Relaxed point defects in Sr2Al6O11 (Pnnm)

Each is one defect in a periodic cell, named by the atoms that it adds and removes. Nearby atoms may have rearranged, and its site needn't be the most stable one. Unless it was free, the lattice is the bulk crystal's, which may come from another functional.

Si in place of one Al atom (Al47O88SiSr16, charge -1), loosely relaxed in r2SCAN:
152
Lattice="-4.8827 0 8.404 4.8827 0 8.404 0 21.9361 0" pbc="T T T"
Al 0.004 0.036 0.005
O -0.755 1.043 1.391
O 0.731 20.868 1.372
Al -0.583 15.661 1.723
O -0.227 4.855 2.142
O 0.119 17.201 2.21
O -0.096 7.616 2.467
Al 0.06 9.351 2.697
Al -0.039 12.6 2.694
O 0 14.343 2.69
Al -0.009 -0.002 2.803
O 1.57 1.043 2.881
Si 0.576 6.128 2.928
O -1.577 20.86 2.885
O -0.838 0.968 4.211
Sr 0.542 3.036 4.248
O -2.118 4.299 4.181
Sr -2.242 7.643 4.233
O -0.816 9.758 4.203
Al -2.429 10.986 4.193
O 0.853 12.2 4.198
Sr 2.263 14.35 4.203
O 2.14 17.465 4.202
Sr -0.582 18.905 4.208
O 0.832 20.944 4.21
Al 2.438 21.93 4.209
O -1.576 20.868 5.535
Al -0.005 -0.002 5.614
O 1.578 1.048 5.554
O -3.143 9.949 5.569
O 1.724 9.922 5.561
O 3.187 12.044 5.576
O -1.698 12.072 5.556
Al 0.056 9.355 5.737
Al -0.025 12.599 5.711
O 0.051 14.342 5.744
O 0.019 7.641 5.775
Al 3.042 4.645 5.917
Al -1.818 4.653 5.876
Al -3.016 17.239 5.929
Al 1.863 17.243 5.929
O -0.096 4.67 6.212
O -2.503 6.217 6.235
O 0.125 17.203 6.194
O 2.35 6.19 6.417
O -2.309 15.698 6.406
O 2.571 15.707 6.414
Al 0.585 6.253 6.647
Al -0.571 15.662 6.68
Al -2.421 1.64 6.909
Al 2.496 1.636 6.921
O -2.435 3.38 6.896
O 2.471 3.368 6.939
O -2.413 18.562 6.874
O 2.449 18.564 6.887
Al -2.483 20.305 6.903
Al 2.396 20.309 6.905
O -0.754 1.055 7.035
Al 2.457 10.931 7.006
Al -2.42 10.981 7.004
O 0.726 20.861 7.041
O 4.049 9.881 7.06
O -0.865 9.957 7.069
O -4.009 12.036 7.067
O 0.885 12.021 7.072
O -4.451 6.547 8.148
Al -0.004 0.014 8.409
O -3.308 1.226 8.405
O 1.581 1.211 8.408
Sr 0.191 3.443 8.405
Sr -4.517 3.781 8.403
O 0.214 6.379 8.382
O -3.271 10.004 8.404
O 1.624 9.976 8.407
Al -4.872 10.974 8.395
Al 0.006 10.957 8.397
O 3.289 11.947 8.387
O -1.6 11.992 8.395
Sr -3.004 14.005 8.396
Sr 1.868 13.982 8.387
O -0.302 15.436 8.405
O 4.585 15.423 8.406
Sr -0.179 18.565 8.403
Sr 4.696 18.575 8.41
O -1.599 20.708 8.408
O 3.28 20.706 8.41
Sr -2.155 7.75 8.556
Sr 3.291 7.782 8.598
O 4.041 9.949 9.745
O -0.873 9.97 9.727
O -4.008 12.046 9.729
O 0.881 12.03 9.729
O -0.758 1.057 9.785
Al -2.43 10.988 9.794
Al 2.445 10.951 9.792
O 0.723 20.861 9.776
Al -2.429 1.631 9.906
Al 2.477 1.643 9.904
O -2.483 3.37 9.928
O 2.362 3.376 9.922
O -2.438 18.563 9.924
O 2.449 18.569 9.933
Al -2.488 20.306 9.91
Al 2.395 20.314 9.914
Al 0.503 6.288 10.107
Al -0.578 15.664 10.128
O -2.319 15.701 10.397
O 2.56 15.705 10.386
O 2.216 6.248 10.484
O -0.17 4.747 10.63
O -2.736 6.152 10.609
O 0.119 17.206 10.613
Al 2.93 4.691 10.883
Al -3.025 17.24 10.88
Al 1.859 17.242 10.878
Al -1.881 4.635 10.952
O -0.18 7.625 10.971
Al 0.021 9.347 11.067
Al -0.037 12.601 11.091
O 0.023 14.344 11.076
O -3.161 9.907 11.232
O 1.703 9.891 11.237
O 3.176 12.038 11.225
O -1.713 12.071 11.234
Al -0.006 21.927 11.207
O 1.574 1.033 11.269
O -1.579 20.861 11.28
O -0.836 0.954 12.609
Sr 0.528 3.03 12.596
O -2.049 4.183 12.634
O -0.821 9.814 12.59
Al -2.428 10.986 12.602
O 0.853 12.207 12.597
Sr 2.261 14.35 12.597
O 2.137 17.457 12.605
Sr -0.576 18.899 12.608
O 0.836 20.933 12.611
Al 2.437 21.933 12.61
Sr -2.152 7.646 12.772
O 1.571 1.043 13.942
O 0.129 7.643 13.89
O -1.58 20.85 13.931
Al -0.005 21.92 14.015
Al 0.086 9.378 14.076
Al -0.033 12.608 14.105
O 0.022 14.35 14.126
O -0.087 4.745 14.451
O 0.129 17.206 14.61
Al 0.633 6.297 14.878
Al -0.575 15.665 15.087
O -0.748 1.016 15.423
O 0.733 20.853 15.449

Si in place of one Al atom (Al95O176SiSr32, charge +1), relaxed in r2SCAN:
304
Lattice="-9.7653 0 8.404 9.7653 0 8.404 0 21.9361 0" pbc="T T T"
Al -0.015 21.925 0.012
O -0.882 9.905 1.319
O 0.857 12.013 1.338
O -0.735 1.069 1.383
O 0.724 20.868 1.383
Si 0.577 6.319 1.691
Al -0.589 15.668 1.73
O 2.187 6.212 1.967
O -0.132 4.926 2.161
O 0.115 17.207 2.216
Al -1.884 4.752 2.477
O 0.023 7.578 2.54
Al 1.855 17.246 2.483
Al 0.043 9.351 2.671
Al -0.047 12.605 2.7
O 0.006 14.34 2.678
O -3.188 9.901 2.83
O 1.708 9.881 2.831
O -1.706 12.02 2.833
O 3.171 12.026 2.831
Al -0.01 21.927 2.814
O 1.561 1.041 2.894
O -3.314 1.082 2.886
O -1.591 20.893 2.883
O 3.297 20.891 2.88
Al -2.452 0.007 4.215
O -0.841 0.988 4.216
O 4.034 0.997 4.216
Sr -4.308 3.041 4.234
O -2.096 4.493 4.196
O 2.693 4.537 4.217
Sr -2.343 7.61 4.244
O -0.848 9.692 4.176
O 4.032 9.748 4.206
Al -2.457 10.973 4.196
Al 2.435 10.972 4.203
O -4.043 12.192 4.202
O 0.839 12.178 4.201
Sr -2.643 14.379 4.207
Sr 2.244 14.373 4.208
O -2.757 17.473 4.209
O 2.13 17.474 4.209
Sr -0.589 18.887 4.211
Sr 4.3 18.893 4.209
O 0.821 20.948 4.221
O -4.061 20.969 4.211
Al 2.432 21.929 4.217
Sr 0.587 3.002 4.26
Sr 2.65 7.591 4.272
O -3.315 1.065 5.545
O 1.564 1.053 5.548
O -1.59 20.89 5.546
O 3.297 20.89 5.548
Al -4.893 0.01 5.617
Al 4.871 0.006 5.619
O -3.179 9.892 5.563
O 1.703 9.891 5.568
O -1.703 12.008 5.565
O 3.169 12.031 5.572
Al -0.012 21.929 5.623
O -4.9 7.612 5.742
O 0.007 7.577 5.673
O 4.868 7.608 5.719
Al 0.038 9.321 5.698
Al -4.851 9.356 5.705
Al 4.923 9.353 5.711
Al -4.931 12.611 5.705
Al -0.046 12.596 5.706
Al 4.832 12.608 5.705
O -4.873 14.347 5.73
O -0.001 14.334 5.729
O 4.884 14.345 5.725
Al -6.752 4.702 5.949
Al -1.851 4.709 5.932
Al 3.005 4.71 5.946
Al -3.033 17.248 5.936
Al 1.851 17.247 5.935
Al 6.732 17.249 5.934
O -5.01 4.741 6.197
O -0.116 4.737 6.214
O 4.746 4.74 6.195
O -4.772 17.211 6.202
O 0.111 17.205 6.2
O 4.993 17.209 6.199
O -2.566 6.245 6.413
O 7.185 6.245 6.437
O -7.211 15.708 6.419
O -2.33 15.706 6.418
O 2.55 15.704 6.418
O 7.435 15.708 6.418
O -7.449 6.242 6.464
O 2.323 6.25 6.455
Al -4.304 6.277 6.683
Al 0.577 6.284 6.69
Al 5.442 6.282 6.685
Al -5.471 15.669 6.684
Al -0.59 15.663 6.682
Al 4.29 15.668 6.682
Al -7.289 1.638 6.913
Al -2.404 1.637 6.909
Al 2.474 1.629 6.914
Al 7.35 1.634 6.913
O -7.341 3.382 6.912
O -2.462 3.38 6.868
O 2.412 3.369 6.871
O 7.298 3.375 6.897
O -7.316 18.577 6.883
O -2.438 18.574 6.887
O 2.446 18.57 6.888
O 7.326 18.574 6.885
Al -7.376 20.314 6.91
Al -2.496 20.312 6.913
Al 2.389 20.308 6.914
Al 7.272 20.312 6.911
O -5.622 1.084 7.047
O -0.739 1.077 7.045
O 4.142 1.078 7.049
Al -7.332 10.988 6.998
Al -2.443 10.962 6.998
Al 2.434 10.971 7.002
Al 7.316 10.992 7
O -4.159 20.884 7.046
O 5.61 20.887 7.049
O -5.753 9.931 7.071
O -0.872 9.888 7.068
O 4.01 9.917 7.076
O -4.018 12.022 7.065
O 0.856 12.013 7.071
O 5.738 12.032 7.073
O 0.724 20.876 7.051
Al -4.896 0.012 8.416
Al -0.013 0.007 8.419
Al 4.87 0.007 8.42
O -8.18 1.219 8.413
O -3.295 1.239 8.416
O 1.587 1.231 8.419
O 6.471 1.242 8.425
Sr -9.626 3.322 8.397
Sr -4.687 3.385 8.391
Sr 0.183 3.388 8.42
Sr 5.047 3.381 8.408
O -4.576 6.508 8.406
O 0.287 6.532 8.411
O 5.172 6.528 8.409
Sr -1.887 7.929 8.436
Sr 2.998 7.942 8.43
Sr -6.686 7.987 8.371
Sr 7.831 7.969 8.369
O -8.163 9.987 8.403
O -3.286 9.982 8.401
O 1.601 9.984 8.405
O 6.477 9.998 8.402
Al -4.883 10.988 8.403
Al -0.006 10.961 8.402
Al 4.871 10.983 8.405
Al 9.757 10.981 8.402
O -1.612 11.94 8.398
O -6.497 11.963 8.403
O 3.264 11.958 8.403
O 8.15 11.962 8.411
Sr -7.905 14.031 8.408
Sr -3.017 14.021 8.406
Sr 1.855 14.02 8.407
Sr 6.74 14.033 8.408
O -5.194 15.431 8.408
O -0.317 15.429 8.407
O 4.568 15.438 8.407
O 9.451 15.437 8.408
Sr -5.085 18.549 8.411
Sr 4.678 18.548 8.412
Sr 9.56 18.543 8.412
Sr -0.208 18.55 8.411
O -6.49 20.731 8.415
O -1.609 20.731 8.416
O 3.276 20.729 8.416
O 8.158 20.726 8.416
O -9.434 6.535 8.487
O -5.751 9.928 9.728
O -0.873 9.904 9.736
O 4.008 9.925 9.734
O -4.018 12.023 9.737
O 0.854 12.019 9.736
O 5.74 12.031 9.738
O -5.635 1.099 9.786
O -0.746 1.087 9.786
O 4.14 1.083 9.785
Al -7.327 10.978 9.805
Al -2.447 10.964 9.807
Al 2.431 10.976 9.808
Al 7.312 10.98 9.807
O -4.16 20.895 9.787
O 0.723 20.887 9.79
O 5.608 20.888 9.79
Al -7.313 1.626 9.926
Al -2.413 1.644 9.924
Al 2.474 1.641 9.924
Al 7.37 1.641 9.926
O 2.424 3.382 9.943
O 7.402 3.39 9.931
O -7.312 18.571 9.939
O -2.444 18.582 9.94
O 2.447 18.58 9.943
O 7.329 18.575 9.941
Al -7.373 20.307 9.918
Al -2.496 20.32 9.92
Al 2.388 20.318 9.921
Al 7.27 20.313 9.92
O -7.471 3.364 9.996
O -2.495 3.386 9.963
Al -4.332 6.273 10.133
Al 0.577 6.283 10.135
Al 5.437 6.294 10.133
Al -5.47 15.665 10.133
Al -0.591 15.667 10.133
Al 4.29 15.67 10.133
O -2.604 6.241 10.438
O 2.316 6.239 10.403
O 7.179 6.283 10.403
O -7.211 15.704 10.4
O -2.331 15.709 10.398
O 2.55 15.709 10.398
O 7.437 15.708 10.401
O -5.09 4.748 10.583
O -0.138 4.746 10.612
O 4.766 4.741 10.626
O -4.772 17.205 10.62
O 0.11 17.208 10.616
O 4.992 17.21 10.618
Al -6.805 4.677 10.897
Al -1.871 4.707 10.902
Al 3.021 4.702 10.898
Al -3.033 17.249 10.886
Al 6.731 17.248 10.887
Al 1.849 17.25 10.885
O -4.997 7.595 11.046
O -0.021 7.595 11.106
O 4.843 7.613 11.093
Al -4.86 9.338 11.1
Al 0.034 9.338 11.109
Al 4.906 9.355 11.103
Al -4.93 12.601 11.103
Al -0.05 12.601 11.103
Al 4.831 12.611 11.104
O -4.879 14.337 11.083
O -0.001 14.339 11.083
O 4.888 14.347 11.085
Al -4.897 0.012 11.216
Al -0.012 0.012 11.216
Al 4.872 0.017 11.215
O -3.188 9.883 11.238
O 1.7 9.901 11.239
O -1.712 12.02 11.234
O 3.167 12.038 11.236
O -3.322 1.068 11.29
O 1.562 1.072 11.29
O -1.588 20.899 11.286
O 3.295 20.902 11.286
Al -2.453 0.008 12.618
Al 2.43 0.014 12.618
O -0.848 0.999 12.62
O 4.039 1.004 12.62
Sr -4.296 3.035 12.616
Sr 0.566 3.043 12.605
O -2.128 4.483 12.633
O 2.728 4.494 12.627
Sr -2.252 7.586 12.63
Sr 2.623 7.59 12.606
O -0.851 9.741 12.616
O 4.026 9.759 12.61
Al -2.45 10.97 12.606
Al 2.429 10.979 12.606
O -4.044 12.186 12.607
O 0.838 12.189 12.608
Sr -2.643 14.374 12.609
Sr 2.238 14.377 12.608
O -2.756 17.476 12.612
O 2.127 17.475 12.612
Sr -0.586 18.899 12.614
Sr 4.293 18.9 12.613
O -4.062 20.964 12.619
O 0.822 20.968 12.619
O -3.322 1.068 13.947
O 3.294 20.901 13.95
Al -0.012 0.01 14.021
O 1.562 1.074 13.95
O -3.176 9.906 13.982
O 1.703 9.905 13.98
O -1.713 12.041 13.974
O 3.169 12.042 13.976
O -1.589 20.897 13.951
Al 0.035 9.355 14.126
Al -0.049 12.611 14.11
O 0.006 14.348 14.133
O -0.034 7.614 14.215
Al 1.852 17.25 14.339
Al -1.875 4.706 14.361
O 0.113 17.212 14.606
O -0.14 4.753 14.677
Al 0.586 6.281 15.12
Al -0.59 15.67 15.086
O 0.723 20.879 15.447
O -0.746 1.079 15.457
O -0.879 9.933 15.483
O 0.857 12.031 15.478

Si in place of one Al atom (Al47O88SiSr16, charge +1), loosely relaxed in HSE06:
152
Lattice="-4.8827 0 8.404 4.8827 0 8.404 0 21.9361 0" pbc="T T T"
Al 0.002 21.915 0.015
O -0.718 1.068 1.383
O 0.741 20.868 1.385
Si 0.582 6.314 1.694
Al -0.578 15.653 1.726
O -0.144 4.937 2.164
O 0.127 17.193 2.207
O 0.027 7.573 2.531
Al 0.053 9.349 2.664
Al -0.044 12.589 2.692
O 0.005 14.321 2.675
Al 0.006 21.92 2.818
O 1.579 1.031 2.9
O -1.575 20.89 2.884
Al -2.433 0.003 4.218
O -0.821 0.986 4.219
Sr 0.638 2.973 4.249
O -2.125 4.505 4.218
O -0.84 9.68 4.167
Al 2.439 10.969 4.197
O 0.845 12.167 4.193
Sr 2.233 14.374 4.198
O 2.145 17.472 4.205
Sr -0.585 18.882 4.212
O 0.836 20.936 4.223
Al 2.449 21.913 4.218
Sr -2.306 7.605 4.268
O 1.583 1.044 5.549
O -1.573 20.888 5.549
O -3.163 9.881 5.56
O 1.714 9.891 5.563
O -1.696 12 5.555
O 3.181 12.022 5.564
Al 0.006 21.92 5.622
O 0.026 7.582 5.662
Al 0.052 9.33 5.683
Al -0.041 12.591 5.695
O 0.01 14.325 5.721
Al -3.018 17.242 5.933
Al 1.868 17.239 5.93
Al -1.841 4.694 5.952
Al 3.031 4.706 5.96
O -0.104 4.738 6.211
O 0.13 17.191 6.203
O 2.338 6.247 6.447
O -2.315 15.698 6.406
O 2.57 15.694 6.405
O -2.545 6.232 6.467
Al 0.591 6.284 6.673
Al -0.577 15.651 6.677
Al -2.383 1.62 6.916
Al 2.494 1.611 6.913
O -2.431 3.366 6.899
O 2.423 3.356 6.858
O -2.413 18.568 6.876
O 2.457 18.563 6.886
Al -2.477 20.303 6.914
Al 2.404 20.298 6.912
Al -2.437 10.965 6.989
Al 2.443 10.975 6.993
O -0.716 1.072 7.051
O -0.858 9.89 7.056
O 4.008 9.899 7.076
O -4.016 12.003 7.059
O 0.867 12.016 7.063
O 0.745 20.877 7.056
Al 0.001 -0.002 8.423
O -3.276 1.221 8.417
O 1.612 1.246 8.429
Sr -4.717 3.298 8.413
Sr 0.209 3.35 8.373
O 0.321 6.576 8.388
Sr -1.809 7.992 8.408
Sr 2.954 7.967 8.406
O -3.274 9.971 8.395
O 1.603 9.984 8.395
Al 0.004 10.978 8.393
O -1.609 11.943 8.385
O 3.276 11.945 8.397
Sr -3.018 14.02 8.393
Sr 1.87 14.022 8.398
O -0.309 15.401 8.403
O 4.577 15.408 8.406
Sr -0.198 18.532 8.405
Sr 4.679 18.531 8.415
O -1.589 20.719 8.418
O 3.292 20.716 8.416
O -4.533 6.534 8.494
O -0.863 9.921 9.721
O 4.008 9.894 9.716
O -4.019 12.004 9.731
O 0.868 12.019 9.73
O -0.736 1.094 9.788
Al -2.439 10.972 9.795
Al 2.437 10.968 9.797
O 0.744 20.899 9.793
Al -2.413 1.615 9.934
Al 2.505 1.637 9.934
O 2.518 3.391 9.946
O -2.419 18.566 9.938
O 2.454 18.576 9.943
Al -2.476 20.301 9.921
Al 2.401 20.312 9.921
O -2.59 3.355 10.025
Al 0.541 6.295 10.11
Al -0.581 15.652 10.127
O -2.699 6.197 10.388
O 2.264 6.277 10.446
O -2.32 15.695 10.4
O 2.566 15.701 10.401
O -0.187 4.748 10.528
O 0.125 17.192 10.602
Al -1.895 4.67 10.896
Al 2.993 4.749 10.902
Al -3.017 17.24 10.884
Al 1.861 17.243 10.881
O -0.134 7.593 11.046
Al 0.018 9.338 11.098
Al -0.042 12.594 11.097
O 0.008 14.327 11.085
Al 0.005 0.009 11.219
O -3.165 9.871 11.23
O 1.694 9.87 11.229
O -1.703 12.011 11.228
O 3.181 11.999 11.227
O 1.581 1.086 11.297
O -1.565 20.883 11.285
O -0.832 0.991 12.625
Sr 0.595 3.003 12.646
O -2.109 4.529 12.628
O -0.84 9.724 12.619
Al 2.427 10.964 12.591
O 0.847 12.174 12.599
Sr 2.235 14.378 12.603
O 2.129 17.474 12.609
Sr -0.57 18.886 12.609
O 0.841 20.966 12.617
Sr -2.224 7.597 12.676
O 1.582 1.067 13.953
O -1.566 20.878 13.953
Al 0.009 21.929 14.024
Al 0.052 9.345 14.125
Al -0.04 12.596 14.102
O 0.026 14.329 14.137
O 0.023 7.596 14.179
O 0.128 17.199 14.616
O -0.121 4.746 14.687
Al 0.608 6.273 15.13
Al -0.575 15.655 15.085
O -0.721 1.07 15.458
O 0.743 20.874 15.451
Al 0 10.966 16.797

Si in place of one Al atom (Al47O88SiSr16, charge -1), loosely relaxed in HSE06:
152
Lattice="-4.8827 0 8.404 4.8827 0 8.404 0 21.9361 0" pbc="T T T"
O -0.757 1.041 1.393
O 0.729 20.869 1.372
Al -0.583 15.658 1.722
O -0.227 4.874 2.139
O 0.124 17.195 2.201
O -0.083 7.617 2.465
Al 0.064 9.352 2.696
Al -0.04 12.594 2.692
O -0.005 14.335 2.686
Al -0.01 -0.001 2.806
O 1.569 1.046 2.883
Si 0.578 6.133 2.943
O -1.577 20.858 2.887
O -0.838 0.968 4.213
O -2.109 4.281 4.181
Sr -2.227 7.632 4.239
O -0.813 9.749 4.202
Al -2.429 10.984 4.192
O 0.853 12.203 4.197
Sr 2.251 14.352 4.201
O 2.138 17.478 4.201
Sr -0.585 18.919 4.209
O 0.831 20.944 4.212
Al 2.436 21.933 4.21
Sr 0.543 3.032 4.253
O -1.576 20.865 5.534
Al -0.006 -0.001 5.614
O 1.577 1.051 5.555
O 1.724 9.922 5.56
O -3.143 9.95 5.566
O 3.186 12.043 5.574
O -1.698 12.071 5.553
Al 0.058 9.354 5.739
Al -0.026 12.594 5.71
O 0.047 14.335 5.747
O 0.013 7.644 5.792
Al -1.82 4.648 5.873
Al 3.038 4.642 5.917
Al -3.012 17.243 5.928
Al 1.866 17.248 5.928
O -0.101 4.668 6.22
O -2.508 6.213 6.221
O 0.13 17.2 6.201
O 2.35 6.192 6.411
O -2.305 15.697 6.395
O 2.574 15.707 6.402
Al 0.587 6.249 6.644
Al -0.569 15.66 6.68
Al -2.422 1.638 6.91
Al 2.497 1.634 6.923
O -2.439 3.377 6.892
O 2.476 3.366 6.942
O -2.411 18.567 6.872
O 2.449 18.57 6.884
Al -2.484 20.309 6.903
Al 2.395 20.314 6.905
O -0.757 1.053 7.037
Al 2.457 10.929 7.006
Al -2.419 10.981 7.003
O 0.725 20.863 7.043
O 4.05 9.882 7.058
O -0.864 9.96 7.069
O -4.008 12.038 7.068
O 0.887 12.025 7.072
O -4.448 6.569 8.142
Al -4.878 0.039 8.411
Al -0.004 0.016 8.41
O -3.308 1.23 8.407
O 1.582 1.215 8.411
Sr 0.207 3.443 8.41
Sr -4.497 3.798 8.402
O 0.225 6.38 8.381
O -3.268 10.006 8.403
O 1.626 9.976 8.405
Al -4.871 10.972 8.394
Al 0.008 10.958 8.396
O 3.29 11.946 8.387
O -1.6 11.995 8.394
Sr -3.01 14.005 8.394
Sr 1.864 13.98 8.385
O -0.304 15.417 8.404
O 4.58 15.402 8.405
Sr -0.189 18.574 8.403
Sr 4.686 18.586 8.411
O -1.6 20.704 8.409
O 3.278 20.701 8.411
Sr -2.154 7.744 8.548
Sr 3.303 7.77 8.597
O 4.041 9.943 9.743
O -0.872 9.97 9.723
O -4.007 12.048 9.726
O 0.883 12.033 9.727
O -0.76 1.056 9.785
Al 2.445 10.948 9.789
Al -2.429 10.989 9.791
O 0.722 20.862 9.776
Al -2.43 1.628 9.908
Al 2.478 1.642 9.907
O -2.486 3.368 9.931
O 2.363 3.375 9.929
O -2.438 18.569 9.926
O 2.45 18.575 9.935
Al -2.49 20.312 9.911
Al 2.393 20.319 9.915
Al 0.502 6.286 10.107
Al -0.577 15.661 10.126
O -2.315 15.7 10.405
O 2.562 15.705 10.396
O 2.212 6.251 10.5
O -0.178 4.75 10.63
O -2.743 6.149 10.615
O 0.124 17.202 10.605
Al 2.933 4.692 10.887
Al -3.021 17.245 10.88
Al 1.862 17.247 10.879
Al -1.887 4.63 10.957
O -0.186 7.63 10.956
Al 0.021 9.348 11.064
Al -0.037 12.595 11.089
O 0.02 14.337 11.072
O -3.161 9.911 11.231
O 1.701 9.893 11.237
O 3.177 12.033 11.225
O -1.714 12.071 11.233
Al -0.007 21.928 11.209
O 1.573 1.036 11.271
O -1.579 20.86 11.283
O -0.835 0.953 12.61
Sr 0.531 3.022 12.601
O -2.057 4.177 12.637
O -0.821 9.814 12.587
Al -2.427 10.985 12.6
O 0.853 12.211 12.597
Sr 2.25 14.353 12.595
O 2.135 17.471 12.605
Sr -0.58 18.913 12.608
O 0.835 20.932 12.612
Al 2.436 21.934 12.611
Sr -2.147 7.629 12.766
O 1.57 1.042 13.943
O 0.129 7.649 13.882
O -1.581 20.849 13.93
Al -0.006 21.92 14.016
Al 0.086 9.381 14.073
Al -0.035 12.603 14.105
O 0.019 14.343 14.13
O -0.092 4.752 14.45
O 0.135 17.202 14.619
Al 0.63 6.304 14.875
Al -0.575 15.663 15.088
O -0.75 1.012 15.425
O 0.732 20.852 15.451

Si in place of one Al atom (Al47O88SiSr16, atomic moments summing to 0.3 μB), loosely relaxed in HSE06:
152
Lattice="-4.8827 0 8.404 4.8827 0 8.404 0 21.9361 0" pbc="T T T"
Al 0.008 21.909 0.018
O -0.721 1.034 1.389
O 0.741 20.842 1.385
Si 0.578 6.325 1.693
Al -0.578 15.658 1.726
O -0.15 4.934 2.131
O 0.13 17.195 2.209
O 0.026 7.585 2.551
Al 0.052 9.353 2.665
Al -0.044 12.599 2.691
O 0.014 14.334 2.674
Al 0.01 21.905 2.821
O 1.584 1.004 2.898
O -1.572 20.865 2.888
O -0.816 0.955 4.223
O -2.106 4.451 4.212
O -0.843 9.713 4.167
O 0.845 12.19 4.191
Sr 2.245 14.356 4.199
O 2.149 17.455 4.207
Sr -0.585 18.883 4.207
O 0.842 20.907 4.223
Al -2.431 21.922 4.219
Al 2.452 21.898 4.22
Sr 0.632 2.986 4.272
Sr -2.286 7.578 4.269
O -1.569 20.857 5.548
O 1.588 1.008 5.555
O -3.173 9.912 5.562
O 1.705 9.923 5.566
O -1.7 12.029 5.551
O 3.177 12.049 5.56
Al 0.009 21.9 5.622
O 0.009 7.601 5.673
Al 0.047 9.341 5.684
Al -0.042 12.604 5.693
O 0.005 14.341 5.709
Al -3.022 17.238 5.935
Al 1.863 17.235 5.931
Al -1.851 4.684 5.952
Al 3.025 4.696 5.96
O -0.115 4.732 6.239
O 0.125 17.194 6.198
O 2.323 6.243 6.425
O -2.319 15.697 6.414
O 2.565 15.693 6.41
O -2.552 6.231 6.451
Al 0.578 6.29 6.672
Al -0.58 15.655 6.676
O 2.407 3.336 6.848
Al -2.385 1.609 6.917
Al 2.493 1.602 6.915
O -2.455 3.345 6.882
O 2.455 18.55 6.892
O -2.418 18.553 6.888
Al -2.476 20.291 6.916
Al 2.405 20.288 6.915
O -0.721 1.041 7.048
Al -2.438 10.984 6.987
Al 2.442 10.992 6.992
O -0.856 9.928 7.053
O 4.01 9.932 7.069
O -4.015 12.033 7.062
O 0.868 12.048 7.063
O 0.742 20.851 7.06
O -3.273 1.19 8.42
O 1.614 1.214 8.431
Sr -4.699 3.322 8.421
Sr 0.234 3.371 8.382
O 0.338 6.62 8.39
Sr -1.817 7.984 8.396
Sr 2.934 7.951 8.391
O -3.269 10.005 8.393
O 1.604 10.014 8.393
Al 0.003 10.998 8.391
O -1.607 11.974 8.385
O 3.279 11.971 8.397
Sr -3.022 14.014 8.396
Sr 1.871 14.016 8.402
O -0.3 15.42 8.401
O 4.578 15.427 8.405
Sr -0.186 18.544 8.405
Sr 4.692 18.544 8.413
O -1.587 20.698 8.419
O 3.294 20.694 8.417
Al 0.008 21.928 8.425
O -4.521 6.599 8.491
O 4.01 9.916 9.718
O -0.861 9.953 9.721
O -4.018 12.031 9.727
O 0.87 12.047 9.726
O -0.738 1.061 9.792
Al -2.439 10.991 9.794
Al 2.438 10.983 9.796
O 0.743 20.872 9.794
Al -2.41 1.607 9.937
Al 2.508 1.628 9.935
O 2.518 3.373 9.934
O -2.412 18.555 9.939
O 2.461 18.564 9.945
Al -2.473 20.292 9.922
Al 2.404 20.302 9.922
O -2.586 3.338 10.017
Al 0.534 6.3 10.116
Al -0.579 15.656 10.125
O -2.701 6.205 10.402
O -2.318 15.696 10.395
O 2.567 15.7 10.402
O -0.19 4.742 10.518
O 2.26 6.281 10.457
O 0.126 17.195 10.605
Al -1.902 4.664 10.891
Al 2.989 4.74 10.893
Al -3.015 17.237 10.885
Al 1.861 17.238 10.885
O -0.143 7.614 11.037
Al 0.017 9.349 11.095
Al -0.041 12.605 11.096
O 0.014 14.341 11.086
O -3.172 9.905 11.224
O 1.689 9.903 11.222
O -1.707 12.041 11.23
O 3.178 12.025 11.228
Al 0.009 21.932 11.222
O 1.587 1.059 11.297
O -1.561 20.859 11.289
O -0.827 0.961 12.628
O -2.107 4.48 12.626
O -0.844 9.754 12.615
Al -2.44 10.975 12.599
Al 2.433 10.969 12.59
O 0.847 12.195 12.598
Sr 2.246 14.359 12.608
O 2.133 17.459 12.612
Sr -0.569 18.889 12.606
O 0.845 20.937 12.617
Sr 0.589 3.016 12.663
Sr -2.21 7.572 12.672
O 1.587 1.028 13.958
O -1.562 20.85 13.952
Al 0.01 21.912 14.024
Al 0.047 9.351 14.121
Al -0.04 12.607 14.1
O 0.023 14.343 14.129
O 0.008 7.611 14.175
O 0.124 17.2 14.61
O -0.13 4.741 14.714
Al 0.599 6.282 15.125
Al -0.579 15.658 15.083
O -0.725 1.041 15.457
O 0.741 20.847 15.454
Al -0.001 10.98 16.797
